Relaxed crystal structures

NiReO4 (I41md), relaxed in r2SCAN+U:
{"group": "I4_1md", "cell": {"a": 6.481, "c": 6.062}, "sites": [["Ni", "4a", 0, 0, 0], ["Re", "4a", 0, 0, 0.5154], ["O", "8b", 0, 0.3033, -0.0179], ["O", "8b", 0, 0.3008, 0.5186]]}

CuNi2O3 (Ama2), relaxed in r2SCAN+U:
{"group": "Ama2", "cell": {"a": 14.911, "b": 5.013, "c": 3.014}, "sites": [["Cu", "4b", 0.25, 0.5663, 0.3], ["Ni", "8c", 0.0812, 0.6644, 0.0111], ["O", "8c", 0.1599, 0.3226, 0.0325], ["O", "4a", 0, 0, 0.0087]]}

CuNi2O3 (Ama2), relaxed in HSE06:
{"group": "Ama2", "cell": {"a": 14.902, "b": 5.009, "c": 3.016}, "sites": [["Cu", "4b", 0.25, 0.5664, 0.3], ["Ni", "8c", 0.0809, 0.6646, 0.0095], ["O", "8c", 0.1603, 0.3226, 0.0327], ["O", "4a", 0, 0, 0.0079]]}

Cu4NiO5 (C2/c), relaxed in r2SCAN+U:
{"group": "C2/c", "cell": {"a": 4.803, "b": 3.242, "c": 26.794, "beta": 108.28}, "sites": [["Ni", "4a", 0, 0, 0], ["Cu", "8f", 1.0458, 0.6568, 0.0978], ["Cu", "8f", 0.6802, 0.6436, 0.1992], ["O", "8f", 0.7336, -0.0342, 0.0457], ["O", "8f", 0.3603, 0.3574, 0.1483], ["O", "4e", 0, 0.9304, 0.25]]}
